Relaxed surfaces of NaCrMo2O8 (C2/c)

Miller indices refer to the conventional cell with roughly a = 9.7 Å, b = 5.4 Å, c = 13.3 Å, beta = 90.3°. A slab's termination, or an adsorbate's site, needn't be the most stable one. Unless it was free, the lattice is the bulk crystal's, which may come from another functional.

A (10-1) slab (8 Cr, 16 Mo, 8 Na and 64 O atoms), relaxed in r2SCAN+U with the first 36 atoms held:
96
Lattice="10.4592 0 0 0 16.6122 0 0 0 23.0866" pbc="T T F"
O 4.707 0.696 8.775
O 9.937 0.696 8.775
Mo 2.797 3.186 8.763
Mo 8.027 3.186 8.763
O 1.63 4.507 8.816
O 6.859 4.507 8.816
O 3.137 9.002 8.775
O 8.367 9.002 8.775
Mo 5.047 11.492 8.763
Mo 10.277 11.492 8.763
O 0.985 12.813 8.816
O 6.215 12.813 8.816
O 4.693 5.531 10.167
O 9.923 5.531 10.167
O 3.151 13.837 10.167
O 8.381 13.837 10.167
Na 4.84 8.212 10.291
Na 10.07 8.212 10.291
Na 3.004 16.518 10.291
Na 8.234 16.518 10.291
O 3.151 2.587 10.416
O 8.381 2.587 10.416
O 4.693 10.893 10.416
O 9.923 10.893 10.416
O 0.985 3.611 11.767
O 6.215 3.611 11.767
Mo 5.047 4.932 11.82
Mo 10.277 4.932 11.82
O 3.137 7.422 11.808
O 8.367 7.422 11.808
O 1.63 11.918 11.767
O 6.859 11.918 11.767
Mo 2.797 13.238 11.82
Mo 8.027 13.238 11.82
O 4.707 15.728 11.808
O 9.937 15.728 11.808
O 0.329 0.071 6.149
O 7.515 8.378 6.15
O 5.539 0.074 6.181
O 2.305 8.38 6.181
Na 5.363 2.262 6.602
Na 2.482 10.568 6.602
O 3.714 6.383 7.639
O 8.962 6.412 7.607
O 4.13 14.689 7.638
O 9.343 14.718 7.607
Mo 7.754 7.773 7.717
Mo 0.09 16.08 7.717
O 2.178 1.922 7.822
O 7.316 1.97 7.777
Mo 2.525 7.726 7.761
O 5.666 10.228 7.822
O 0.529 10.277 7.777
Mo 5.319 16.032 7.761
O 4.321 3.778 7.949
O 3.523 12.085 7.949
O 9.511 3.802 7.991
O 8.792 12.108 7.99
Cr 5.22 5.492 8.386
Cr 10.412 5.476 8.368
O 6.175 7.126 8.428
Cr 2.624 13.799 8.386
Cr 7.892 13.782 8.368
O 1.669 15.432 8.428
O 0.96 7.121 8.457
O 6.885 15.427 8.456
O 6.884 0.998 12.127
O 0.96 9.303 12.125
O 1.67 0.991 12.156
Cr 2.624 2.625 12.197
Cr 7.892 2.643 12.215
O 6.175 9.298 12.154
Cr 5.22 10.932 12.197
Cr 10.411 10.948 12.215
O 3.523 4.339 12.633
O 8.793 4.316 12.593
O 4.322 12.646 12.634
O 9.511 12.622 12.592
Mo 5.319 0.392 12.821
O 0.529 6.147 12.806
O 5.666 6.196 12.761
Mo 2.525 8.698 12.821
O 2.178 14.502 12.761
O 7.316 14.454 12.806
Mo 0.09 0.344 12.866
O 4.13 1.735 12.945
Mo 7.754 8.651 12.866
O 3.714 10.041 12.944
O 9.343 1.706 12.975
O 8.962 10.012 12.976
Na 2.482 5.856 13.98
Na 5.362 14.163 13.979
O 2.305 8.044 14.401
O 7.515 8.046 14.433
O 0.327 16.351 14.433
O 5.54 16.351 14.401

A (10-1) slab with OH added as an adsorbate (8 Cr, 1 H, 16 Mo, 8 Na and 65 O atoms, net moment 1 μB), relaxed in r2SCAN+U with the first 30 atoms held:
98
Lattice="10.4592 0 0 0 16.6122 0 0 0 23.0866" pbc="T T F"
O 0.329 0.071 6.151
O 5.539 0.074 6.183
O 2.305 8.38 6.183
O 7.515 8.378 6.152
Na 5.363 2.262 6.604
Na 2.482 10.568 6.604
O 3.714 6.383 7.641
O 8.962 6.412 7.608
O 4.13 14.689 7.64
O 9.343 14.718 7.609
Mo 7.754 7.773 7.719
Mo 0.09 16.08 7.719
O 2.178 1.922 7.824
O 7.316 1.97 7.779
Mo 2.525 7.726 7.763
O 5.666 10.228 7.824
O 0.529 10.277 7.779
Mo 5.319 16.032 7.763
O 4.321 3.778 7.951
O 9.511 3.802 7.993
O 3.523 12.085 7.951
O 8.792 12.108 7.992
Cr 5.22 5.492 8.388
Cr 10.412 5.476 8.37
O 6.175 7.126 8.43
Cr 2.624 13.799 8.388
Cr 7.892 13.782 8.37
O 1.669 15.432 8.43
O 0.96 7.121 8.459
O 6.885 15.427 8.458
Mo 2.795 3.199 8.741
O 1.612 4.502 8.727
Mo 5.051 11.505 8.743
O 6.234 12.806 8.721
O 4.669 0.682 8.766
O 9.871 0.677 8.77
Mo 8.031 3.18 8.754
O 6.858 4.504 8.781
O 3.184 8.971 8.781
O 8.426 8.983 8.77
Mo 10.277 11.5 8.753
O 0.994 12.827 8.771
O 4.663 5.554 10.185
O 9.962 5.579 10.193
Na 10.184 8.271 10.158
O 3.237 13.888 10.152
O 8.361 13.887 10.199
Na 2.821 16.572 10.228
Na 4.935 8.265 10.342
Na 8.156 16.533 10.251
O 8.313 2.548 10.428
O 3.125 2.621 10.432
O 9.953 10.933 10.423
O 4.76 10.934 10.451
O 1.783 11.956 11.71
O 4.586 15.88 11.706
O 0.895 3.669 11.849
O 8.564 7.456 11.773
O 1.109 9.395 11.771
Mo 2.939 13.288 11.836
O 9.789 15.73 11.776
O 6.173 3.657 11.893
Mo 4.976 4.95 11.872
Mo 10.203 5.01 11.898
O 7.083 11.96 11.902
Mo 8.27 13.279 11.906
O 3.202 7.797 12.025
O 1.562 1.016 12.087
O 6.36 9.36 12.098
O 6.789 1.041 12.192
Cr 2.527 2.659 12.2
Cr 7.836 2.659 12.236
Cr 0.228 10.874 12.248
Cr 5.397 11.023 12.207
O 3.425 4.389 12.632
O 8.708 4.356 12.615
O 9.79 12.603 12.565
O 4.502 12.749 12.618
Mo 0.004 0.341 12.822
Mo 5.191 0.446 12.822
O 5.54 6.241 12.814
Mo 7.929 8.706 12.792
O 2.248 14.517 12.767
O 0.469 6.194 12.912
O 9.208 10.028 12.923
O 9.283 1.714 12.989
O 4.008 1.792 13.015
Mo 2.578 9.071 13.03
O 7.57 14.417 12.987
O 3.965 10.208 13.152
Na 2.55 6.128 13.841
O 1.219 10.684 13.88
Na 5.611 14.118 14.103
O 7.662 8.109 14.354
O 0.286 16.336 14.373
O 5.403 16.295 14.356
O 2.294 8.257 14.516
H 0.679 10.314 14.588

A (10-1) slab with OH added as an adsorbate (8 Cr, 1 H, 16 Mo, 8 Na and 65 O atoms, net moment 1 μB), relaxed in r2SCAN+U with the first 30 atoms held:
98
Lattice="10.4592 0 0 0 16.6122 0 0 0 23.0866" pbc="T T F"
O 0.329 0.071 6.151
O 5.539 0.074 6.183
O 2.305 8.38 6.183
O 7.515 8.378 6.152
Na 5.363 2.262 6.604
Na 2.482 10.568 6.604
O 3.714 6.383 7.641
O 8.962 6.412 7.608
O 4.13 14.689 7.64
O 9.343 14.718 7.609
Mo 7.754 7.773 7.719
Mo 0.09 16.08 7.719
O 2.178 1.922 7.824
O 7.316 1.97 7.779
Mo 2.525 7.726 7.763
O 5.666 10.228 7.824
O 0.529 10.277 7.779
Mo 5.319 16.032 7.763
O 4.321 3.778 7.951
O 9.511 3.802 7.993
O 3.523 12.085 7.951
O 8.792 12.108 7.992
Cr 5.22 5.492 8.388
Cr 10.412 5.476 8.37
O 6.175 7.126 8.43
Cr 2.624 13.799 8.388
Cr 7.892 13.782 8.37
O 1.669 15.432 8.43
O 0.96 7.121 8.459
O 6.885 15.427 8.458
Mo 2.793 3.2 8.741
O 1.611 4.503 8.719
Mo 5.052 11.51 8.734
O 0.989 12.828 8.748
O 6.234 12.813 8.718
O 4.669 0.675 8.776
O 9.869 0.677 8.769
Mo 8.029 3.183 8.752
O 6.861 4.509 8.766
O 3.177 8.979 8.775
O 8.43 8.98 8.776
Mo 10.282 11.498 8.756
O 4.673 5.536 10.182
O 9.964 5.583 10.19
Na 4.983 8.247 10.238
Na 10.194 8.289 10.22
O 3.207 13.889 10.162
O 8.323 13.881 10.201
Na 8.13 16.557 10.239
Na 2.815 16.559 10.254
O 3.101 2.629 10.438
O 8.289 2.556 10.433
O 4.722 10.927 10.421
O 10.05 10.932 10.451
O 1.706 11.908 11.644
O 8.508 7.393 11.737
O 3.245 7.528 11.781
Mo 2.863 13.221 11.817
O 9.724 15.786 11.787
O 4.541 15.856 11.8
O 0.858 3.684 11.879
O 6.111 3.665 11.901
Mo 4.939 4.982 11.893
Mo 10.162 5.023 11.902
O 6.962 11.944 11.873
Mo 8.118 13.286 11.9
O 6.277 9.29 12.045
O 1.522 1.035 12.101
O 1.035 9.3 12.063
O 6.746 1.056 12.192
Cr 2.498 2.675 12.205
Cr 7.784 2.68 12.235
Cr 5.303 10.953 12.187
Cr 0.096 10.947 12.36
O 8.656 4.376 12.602
O 4.401 12.655 12.629
O 9.629 12.659 12.611
O 3.393 4.401 12.669
Mo 7.851 8.649 12.738
Mo 10.412 0.382 12.834
O 5.577 6.242 12.828
Mo 2.607 8.758 12.824
O 9.035 10.053 12.78
O 2.174 14.415 12.8
Mo 5.163 0.466 12.861
O 0.418 6.198 12.934
O 7.386 14.451 12.93
O 3.969 1.804 13.032
O 9.236 1.756 13.015
O 3.828 10.073 12.977
O 0.835 11.109 13.968
Na 5.403 14.171 14.021
Na 2.346 5.862 14.095
O 7.641 8.107 14.328
O 2.375 8.052 14.379
H 0.552 11.94 14.378
O 0.239 16.355 14.379
O 5.393 16.359 14.413

A (10-1) slab with O2H added as an adsorbate (8 Cr, 1 H, 16 Mo, 8 Na and 66 O atoms, net moment 1 μB), relaxed in r2SCAN+U with the first 30 atoms held:
99
Lattice="10.4592 0 0 0 16.6122 0 0 0 23.0866" pbc="T T F"
O 0.329 0.071 6.151
O 5.539 0.074 6.183
O 2.305 8.38 6.183
O 7.515 8.378 6.152
Na 5.363 2.262 6.604
Na 2.482 10.568 6.604
O 3.714 6.383 7.641
O 8.962 6.412 7.608
O 4.13 14.689 7.64
O 9.343 14.718 7.609
Mo 7.754 7.773 7.719
Mo 0.09 16.08 7.719
O 2.178 1.922 7.824
O 7.316 1.97 7.779
Mo 2.525 7.726 7.763
O 5.666 10.228 7.824
O 0.529 10.277 7.779
Mo 5.319 16.032 7.763
O 4.321 3.778 7.951
O 9.511 3.802 7.993
O 3.523 12.085 7.951
O 8.792 12.108 7.992
Cr 5.22 5.492 8.388
Cr 10.412 5.476 8.37
O 6.175 7.126 8.43
Cr 2.624 13.799 8.388
Cr 7.892 13.782 8.37
O 1.669 15.432 8.43
O 0.96 7.121 8.459
O 6.885 15.427 8.458
Mo 2.793 3.203 8.736
O 1.61 4.506 8.721
Mo 5.052 11.508 8.74
O 6.233 12.812 8.717
O 4.665 0.669 8.779
O 9.876 0.676 8.775
Mo 8.023 3.191 8.755
O 6.855 4.521 8.752
O 3.175 8.986 8.771
O 8.434 8.982 8.77
Mo 10.274 11.488 8.754
O 0.983 12.813 8.77
O 4.642 5.553 10.169
O 9.975 5.588 10.197
Na 10.166 8.242 10.242
Na 5.034 8.265 10.237
O 3.164 13.853 10.183
O 8.34 13.893 10.189
Na 2.835 16.543 10.242
Na 8.147 16.582 10.236
O 3.122 2.621 10.423
O 4.748 10.939 10.437
O 10.013 10.858 10.435
O 8.273 2.635 10.451
O 3.277 7.567 11.737
O 0.874 3.629 11.845
O 6.102 3.637 11.79
O 8.572 7.483 11.804
O 9.785 15.664 11.768
O 4.583 15.792 11.793
Mo 4.932 4.948 11.858
Mo 10.186 4.975 11.887
O 1.731 11.971 11.89
O 6.988 12.017 11.888
Mo 2.9 13.291 11.892
Mo 8.151 13.353 11.908
O 6.763 1.026 11.989
O 1.557 0.975 12.053
O 6.329 9.355 12.095
Cr 2.516 2.633 12.18
O 1.094 9.367 12.223
Cr 0.056 10.993 12.238
Cr 5.354 10.994 12.202
Cr 7.737 2.666 12.322
O 8.673 4.342 12.581
O 9.647 12.686 12.614
O 3.396 4.355 12.651
O 4.444 12.709 12.668
Mo 10.444 0.32 12.768
Mo 5.229 0.448 12.784
O 9.259 1.686 12.816
O 5.573 6.183 12.822
Mo 7.888 8.697 12.843
Mo 2.688 8.767 12.844
O 2.262 14.541 12.839
O 0.452 6.133 12.932
O 7.426 14.528 12.935
O 4.011 1.76 12.961
O 3.879 10.105 13.015
O 9.069 10.067 13.025
Na 5.47 14.222 14.034
O 7.091 2.746 14.064
Na 2.392 5.841 14.06
O 2.487 8.026 14.393
O 7.593 8.067 14.391
O 0.225 16.394 14.359
O 5.525 16.413 14.358
O 8.033 2.927 15.037
H 7.478 2.993 15.832

A (10-1) slab with OH added as an adsorbate (8 Cr, 1 H, 16 Mo, 8 Na and 65 O atoms, net moment 1 μB), relaxed in r2SCAN+U with the first 30 atoms held:
98
Lattice="10.4592 0 0 0 16.6122 0 0 0 23.0866" pbc="T T F"
O 0.329 0.071 6.151
O 5.539 0.074 6.183
O 2.305 8.38 6.183
O 7.515 8.378 6.152
Na 5.363 2.262 6.604
Na 2.482 10.568 6.604
O 3.714 6.383 7.641
O 8.962 6.412 7.608
O 4.13 14.689 7.64
O 9.343 14.718 7.609
Mo 7.754 7.773 7.719
Mo 0.09 16.08 7.719
O 2.178 1.922 7.824
O 7.316 1.97 7.779
Mo 2.525 7.726 7.763
O 5.666 10.228 7.824
O 0.529 10.277 7.779
Mo 5.319 16.032 7.763
O 4.321 3.778 7.951
O 9.511 3.802 7.993
O 3.523 12.085 7.951
O 8.792 12.108 7.992
Cr 5.22 5.492 8.388
Cr 10.412 5.476 8.37
O 6.175 7.126 8.43
Cr 2.624 13.799 8.388
Cr 7.892 13.782 8.37
O 1.669 15.432 8.43
O 0.96 7.121 8.459
O 6.885 15.427 8.458
Mo 2.783 3.212 8.745
Mo 8.027 3.187 8.748
O 1.602 4.517 8.692
O 3.174 9.003 8.745
Mo 5.047 11.503 8.744
O 6.234 12.805 8.73
O 4.67 0.689 8.758
O 9.875 0.668 8.784
O 6.863 4.513 8.762
O 8.431 8.982 8.774
Mo 10.274 11.482 8.758
O 0.978 12.813 8.766
Na 2.741 0.11 10.166
O 4.68 5.523 10.162
O 9.922 5.659 10.162
Na 10.16 8.242 10.239
Na 5.047 8.305 10.181
O 3.18 13.745 10.178
O 8.339 13.896 10.202
Na 8.167 16.532 10.27
O 8.291 2.566 10.431
O 10.04 10.833 10.437
O 4.727 10.903 10.43
O 2.987 2.694 10.464
O 3.248 7.594 11.526
O 4.58 15.925 11.551
O 0.861 3.715 11.678
O 8.605 7.387 11.838
O 6.96 11.926 11.826
O 6.118 3.702 11.934
Mo 4.942 5.026 11.881
Mo 10.17 5.056 11.855
Mo 2.911 13.22 11.893
Mo 8.099 13.273 11.894
O 9.765 15.769 11.903
O 1.51 1.105 12.04
O 6.332 9.276 12.047
O 1.705 11.935 11.951
O 6.763 1.066 12.158
Cr 7.784 2.721 12.224
Cr 5.329 10.895 12.197
O 1.082 9.31 12.306
Cr 0.046 10.93 12.257
Cr 2.416 2.762 12.355
O 8.69 4.383 12.59
O 3.38 4.481 12.614
O 9.601 12.628 12.598
Mo 5.137 0.485 12.688
O 4.449 12.626 12.672
O 3.959 1.865 12.794
O 5.568 6.322 12.772
Mo 2.699 8.628 12.798
Mo 7.872 8.62 12.835
O 2.354 14.525 12.82
Mo 10.443 0.449 12.85
O 0.483 6.157 12.916
O 7.359 14.425 12.937
O 9.236 1.787 12.991
O 3.888 9.976 13.025
O 9.03 10.007 12.995
O 1.827 3 14.05
Na 5.421 14.151 14.094
O 5.244 16.349 14.24
Na 2.171 5.482 14.323
O 2.591 7.718 14.262
O 7.565 8.043 14.399
O 0.376 16.591 14.441
H 1.484 2.207 14.49

A (10-1) slab with O added as an adsorbate (8 Cr, 16 Mo, 8 Na and 65 O atoms, net moment 2 μB), relaxed in r2SCAN+U with the first 30 atoms held:
97
Lattice="10.4592 0 0 0 16.6122 0 0 0 23.0866" pbc="T T F"
O 0.329 0.071 6.151
O 5.539 0.074 6.183
O 2.305 8.38 6.183
O 7.515 8.378 6.152
Na 5.363 2.262 6.604
Na 2.482 10.568 6.604
O 3.714 6.383 7.641
O 8.962 6.412 7.608
O 4.13 14.689 7.64
O 9.343 14.718 7.609
Mo 7.754 7.773 7.719
Mo 0.09 16.08 7.719
O 2.178 1.922 7.824
O 7.316 1.97 7.779
Mo 2.525 7.726 7.763
O 5.666 10.228 7.824
O 0.529 10.277 7.779
Mo 5.319 16.032 7.763
O 4.321 3.778 7.951
O 9.511 3.802 7.993
O 3.523 12.085 7.951
O 8.792 12.108 7.992
Cr 5.22 5.492 8.388
Cr 10.412 5.476 8.37
O 6.175 7.126 8.43
Cr 2.624 13.799 8.388
Cr 7.892 13.782 8.37
O 1.669 15.432 8.43
O 0.96 7.121 8.459
O 6.885 15.427 8.458
O 4.67 0.694 8.75
Mo 2.797 3.199 8.743
O 1.611 4.501 8.727
Mo 10.275 11.491 8.749
O 6.247 12.831 8.702
O 9.873 0.676 8.774
Mo 8.03 3.178 8.756
O 6.866 4.508 8.766
O 3.164 8.999 8.758
O 8.43 8.98 8.776
Mo 5.064 11.519 8.754
O 0.979 12.817 8.769
Na 5.093 8.472 10.11
Na 2.794 -0.001 10.189
O 4.654 5.433 10.171
O 9.964 5.587 10.197
Na 10.173 8.257 10.217
O 3.147 13.851 10.173
O 8.397 13.946 10.17
Na 8.148 16.545 10.241
O 8.274 2.541 10.438
O 3.11 2.607 10.433
O 10.012 10.856 10.431
O 4.844 11.003 10.456
O 3.3 7.629 11.53
O 4.584 15.921 11.566
O 7.017 11.937 11.667
O 8.547 7.508 11.777
Mo 8.136 13.304 11.842
O 9.708 15.739 11.844
O 0.881 3.642 11.851
O 6.132 3.644 11.947
Mo 4.935 4.937 11.889
Mo 10.196 4.987 11.892
O 1.737 11.961 11.913
Mo 2.925 13.272 11.867
O 6.29 9.393 12.049
O 1.523 0.995 12.072
Cr 2.517 2.622 12.202
O 1.1 9.349 12.164
Cr 0.067 10.99 12.224
O 6.772 1.024 12.276
Cr 7.799 2.651 12.253
Cr 5.507 11.009 12.491
O 8.686 4.356 12.593
O 4.51 12.72 12.566
O 9.628 12.661 12.581
O 3.394 4.357 12.678
Mo 2.734 8.777 12.685
Mo 5.153 0.376 12.8
Mo 10.43 0.354 12.849
O 5.521 6.248 12.789
Mo 7.874 8.714 12.823
O 3.909 10.159 12.827
O 2.34 14.535 12.829
O 0.46 6.158 12.927
O 7.352 14.398 12.904
O 3.973 1.726 13.026
O 9.269 1.742 13.016
O 9.072 10.054 13.007
O 6.05 11.243 13.94
Na 2.364 5.82 14.122
O 2.625 8.003 14.223
Na 5.585 13.916 14.254
O 5.283 16.118 14.287
O 7.575 8.064 14.356
O 0.279 16.37 14.406

A (10-1) slab with O2H added as an adsorbate (8 Cr, 1 H, 16 Mo, 8 Na and 66 O atoms, net moment 1 μB), relaxed in r2SCAN+U with the first 30 atoms held:
99
Lattice="10.4592 0 0 0 16.6122 0 0 0 23.0866" pbc="T T F"
O 0.329 0.071 6.151
O 5.539 0.074 6.183
O 2.305 8.38 6.183
O 7.515 8.378 6.152
Na 5.363 2.262 6.604
Na 2.482 10.568 6.604
O 3.714 6.383 7.641
O 8.962 6.412 7.608
O 4.13 14.689 7.64
O 9.343 14.718 7.609
Mo 7.754 7.773 7.719
Mo 0.09 16.08 7.719
O 2.178 1.922 7.824
O 7.316 1.97 7.779
Mo 2.525 7.726 7.763
O 5.666 10.228 7.824
O 0.529 10.277 7.779
Mo 5.319 16.032 7.763
O 4.321 3.778 7.951
O 9.511 3.802 7.993
O 3.523 12.085 7.951
O 8.792 12.108 7.992
Cr 5.22 5.492 8.388
Cr 10.412 5.476 8.37
O 6.175 7.126 8.43
Cr 2.624 13.799 8.388
Cr 7.892 13.782 8.37
O 1.669 15.432 8.43
O 0.96 7.121 8.459
O 6.885 15.427 8.458
Mo 2.788 3.206 8.746
O 1.607 4.511 8.711
Mo 5.05 11.506 8.741
O 6.234 12.808 8.723
O 4.669 0.684 8.765
O 9.869 0.673 8.772
Mo 8.027 3.185 8.75
O 6.862 4.511 8.762
O 3.175 8.997 8.753
O 8.43 8.981 8.775
Mo 10.274 11.484 8.756
O 0.981 12.813 8.769
Na 2.793 0.022 10.193
O 4.689 5.527 10.173
O 9.915 5.666 10.166
Na 10.162 8.24 10.243
Na 5.052 8.298 10.202
O 3.184 13.785 10.175
O 8.339 13.902 10.196
Na 8.141 16.555 10.247
O 8.281 2.555 10.431
O 10.029 10.845 10.437
O 4.741 10.917 10.432
O 3.053 2.686 10.463
O 0.817 3.66 11.644
O 3.265 7.601 11.589
O 4.588 15.888 11.636
Mo 10.171 5.025 11.847
O 6.983 11.956 11.847
O 9.733 15.788 11.833
O 6.115 3.67 11.925
Mo 4.922 4.973 11.881
O 8.617 7.435 11.86
O 1.725 11.948 11.923
Mo 2.917 13.247 11.888
Mo 8.122 13.306 11.898
O 1.516 1.056 11.963
O 6.341 9.306 12.071
O 6.762 1.059 12.201
Cr 7.792 2.695 12.235
Cr 5.347 10.935 12.197
Cr 0.055 10.964 12.249
Cr 2.405 2.703 12.29
O 1.082 9.337 12.268
O 3.347 4.408 12.594
O 8.68 4.376 12.584
O 9.631 12.667 12.594
O 4.46 12.662 12.667
Mo 10.447 0.418 12.817
Mo 5.143 0.468 12.76
O 5.512 6.245 12.828
Mo 2.698 8.692 12.805
O 2.324 14.533 12.815
O 3.948 1.814 12.876
O 0.516 6.101 12.916
Mo 7.889 8.667 12.857
O 7.387 14.46 12.942
O 9.253 1.769 13.002
O 3.885 10.038 13.013
O 9.049 10.055 13.024
O 1.673 2.805 13.961
Na 5.457 14.154 14.094
Na 2.319 5.645 14.259
O 2.564 7.854 14.309
O 5.282 16.341 14.316
O 7.574 8.079 14.415
O 0.348 16.44 14.366
O 2.53 3.21 15.005
H 2.062 2.823 15.763

A (10-1) slab with O2H added as an adsorbate (8 Cr, 1 H, 16 Mo, 8 Na and 66 O atoms, net moment 1 μB), relaxed in r2SCAN+U with the first 30 atoms held:
99
Lattice="10.4592 0 0 0 16.6122 0 0 0 23.0866" pbc="T T F"
O 0.329 0.071 6.151
O 5.539 0.074 6.183
O 2.305 8.38 6.183
O 7.515 8.378 6.152
Na 5.363 2.262 6.604
Na 2.482 10.568 6.604
O 3.714 6.383 7.641
O 8.962 6.412 7.608
O 4.13 14.689 7.64
O 9.343 14.718 7.609
Mo 7.754 7.773 7.719
Mo 0.09 16.08 7.719
O 2.178 1.922 7.824
O 7.316 1.97 7.779
Mo 2.525 7.726 7.763
O 5.666 10.228 7.824
O 0.529 10.277 7.779
Mo 5.319 16.032 7.763
O 4.321 3.778 7.951
O 9.511 3.802 7.993
O 3.523 12.085 7.951
O 8.792 12.108 7.992
Cr 5.22 5.492 8.388
Cr 10.412 5.476 8.37
O 6.175 7.126 8.43
Cr 2.624 13.799 8.388
Cr 7.892 13.782 8.37
O 1.669 15.432 8.43
O 0.96 7.121 8.459
O 6.885 15.427 8.458
Mo 2.789 3.204 8.746
O 1.604 4.508 8.715
O 3.175 8.999 8.749
Mo 5.049 11.506 8.742
O 6.234 12.808 8.726
O 4.674 0.689 8.76
O 9.865 0.677 8.764
Mo 8.031 3.184 8.754
O 6.865 4.509 8.757
O 8.431 8.984 8.77
Mo 10.275 11.487 8.755
O 0.982 12.815 8.769
O 9.874 5.628 10.149
Na 2.82 0.006 10.186
O 4.681 5.475 10.181
Na 5.061 8.309 10.204
Na 10.172 8.265 10.246
O 3.192 13.791 10.173
O 8.339 13.91 10.197
Na 8.132 16.575 10.239
O 8.299 2.58 10.446
O 4.731 10.917 10.43
O 10.023 10.856 10.437
O 3.049 2.657 10.454
O 0.907 3.705 11.632
O 3.258 7.621 11.563
O 4.666 15.908 11.604
Mo 10.227 5.048 11.825
O 8.589 7.465 11.806
O 6.967 11.948 11.834
O 9.705 15.897 11.822
O 1.572 0.999 11.913
Mo 4.928 4.974 11.905
O 1.708 11.976 11.933
Mo 2.919 13.257 11.888
Mo 8.098 13.304 11.891
O 6.162 3.708 11.976
O 6.318 9.309 12.086
O 6.815 1.093 12.228
Cr 5.33 10.937 12.199
Cr 2.443 2.68 12.281
Cr 7.848 2.728 12.264
O 1.073 9.357 12.256
Cr 0.043 10.981 12.251
O 8.767 4.405 12.638
O 9.611 12.682 12.593
Mo 5.194 0.476 12.75
O 3.375 4.387 12.665
O 4.457 12.666 12.669
Mo 0.034 0.462 12.82
O 0.557 6.241 12.771
O 5.5 6.285 12.808
Mo 2.684 8.699 12.789
Mo 7.881 8.673 12.842
O 2.357 14.56 12.809
O 3.985 1.821 12.862
O 7.363 14.461 12.929
O 3.864 10.048 13.01
O 9.038 10.063 13.017
O 9.312 1.851 13.091
O 1.506 2.548 13.871
Na 5.447 14.148 14.117
Na 2.219 5.667 14.251
O 2.554 7.856 14.291
O 5.304 16.34 14.301
O 0.376 16.374 14.323
H 10.371 3.317 14.403
O 0.823 3.67 14.353
O 7.597 8.045 14.392

A (10-1) slab with O2H added as an adsorbate (8 Cr, 1 H, 16 Mo, 8 Na and 66 O atoms, net moment 1 μB), relaxed in r2SCAN+U with the first 30 atoms held:
99
Lattice="10.4592 0 0 0 16.6122 0 0 0 23.0866" pbc="T T F"
O 0.329 0.071 6.151
O 5.539 0.074 6.183
O 2.305 8.38 6.183
O 7.515 8.378 6.152
Na 5.363 2.262 6.604
Na 2.482 10.568 6.604
O 3.714 6.383 7.641
O 8.962 6.412 7.608
O 4.13 14.689 7.64
O 9.343 14.718 7.609
Mo 7.754 7.773 7.719
Mo 0.09 16.08 7.719
O 2.178 1.922 7.824
O 7.316 1.97 7.779
Mo 2.525 7.726 7.763
O 5.666 10.228 7.824
O 0.529 10.277 7.779
Mo 5.319 16.032 7.763
O 4.321 3.778 7.951
O 9.511 3.802 7.993
O 3.523 12.085 7.951
O 8.792 12.108 7.992
Cr 5.22 5.492 8.388
Cr 10.412 5.476 8.37
O 6.175 7.126 8.43
Cr 2.624 13.799 8.388
Cr 7.892 13.782 8.37
O 1.669 15.432 8.43
O 0.96 7.121 8.459
O 6.885 15.427 8.458
Mo 2.788 3.206 8.744
O 1.604 4.509 8.715
O 3.175 9 8.748
Mo 5.048 11.505 8.743
O 6.234 12.806 8.729
O 4.673 0.688 8.762
O 9.864 0.676 8.765
Mo 8.031 3.184 8.754
O 6.865 4.509 8.756
O 8.431 8.987 8.767
Mo 10.275 11.486 8.756
O 0.982 12.813 8.77
O 9.872 5.637 10.142
O 4.666 5.47 10.176
Na 5.057 8.31 10.2
Na 10.175 8.265 10.235
O 3.191 13.79 10.175
O 8.342 13.91 10.2
Na 2.827 16.605 10.188
Na 8.127 16.584 10.243
O 8.296 2.58 10.449
O 10.027 10.848 10.436
O 4.728 10.911 10.43
O 3.046 2.666 10.456
O 3.257 7.62 11.549
O 0.889 3.709 11.63
O 4.671 15.91 11.617
Mo 10.211 5.055 11.819
O 8.59 7.462 11.787
O 6.963 11.934 11.826
O 9.677 15.959 11.845
O 1.568 1.002 11.887
Mo 4.91 4.973 11.902
O 1.708 11.966 11.932
Mo 2.919 13.247 11.887
Mo 8.094 13.289 11.888
O 6.134 3.696 11.966
O 6.317 9.298 12.08
O 6.816 1.096 12.25
Cr 5.327 10.923 12.199
Cr 2.439 2.682 12.272
Cr 7.832 2.741 12.264
O 1.077 9.348 12.274
Cr 0.044 10.969 12.253
O 8.729 4.433 12.607
O 9.61 12.671 12.587
O 3.357 4.395 12.67
O 4.456 12.653 12.667
Mo 0.036 0.512 12.829
Mo 5.191 0.482 12.764
O 0.537 6.239 12.778
O 5.501 6.281 12.796
Mo 2.688 8.678 12.793
Mo 7.882 8.66 12.833
O 2.363 14.547 12.815
O 3.972 1.819 12.87
O 7.362 14.444 12.931
O 3.869 10.027 13.021
O 9.035 10.053 13.013
O 9.31 1.904 13.127
O 1.475 2.526 13.849
Na 5.432 14.153 14.106
H 10.284 3.219 14.267
O 0.732 3.6 14.335
Na 2.149 5.623 14.276
O 2.563 7.809 14.282
O 5.3 16.344 14.314
O 0.396 16.41 14.319
O 7.603 8.023 14.379
